Relaxed structures from a DFT study of the gas-phase reaction MoOCl4 + Si(OH)(OSiH3)3 → MoO(OH)Cl3 + SiCl(OSiH3)3; second reactant: a molecular model of a lone silanol, surface modeled: silica

They can include metastable forms and fragments. Learned potentials proposed many of the starting structures.

The reactants' complex (4 Cl, 10 H, 1 Mo, 5 O and 4 Si atoms, singlet), relaxed in ωB97X-D3(BJ):
24
pbc="F F F"
Mo -2.126 -0.726 2.25
Cl -3.063 1.09 1.237
Cl -1.479 0.656 3.975
Cl -0.593 -2.248 3.002
Cl -2.083 -1.783 0.217
O -3.47 -1.382 2.895
O -0.129 0.263 1.35
H 0.23 0.891 1.99
Si 0.531 0.353 -0.178
O -0.554 0.883 -1.235
Si -1.618 0.397 -2.398
H -1.306 -0.987 -2.827
H -1.462 1.324 -3.545
H -3 0.478 -1.873
O 1.071 -1.099 -0.599
Si 1.726 -2.467 0.047
H 2.767 -2.948 -0.893
H 0.672 -3.495 0.204
H 2.341 -2.154 1.36
O 1.724 1.437 -0.036
Si 2.319 2.62 -1.023
H 2.34 2.138 -2.427
H 1.467 3.83 -0.922
H 3.695 2.93 -0.569
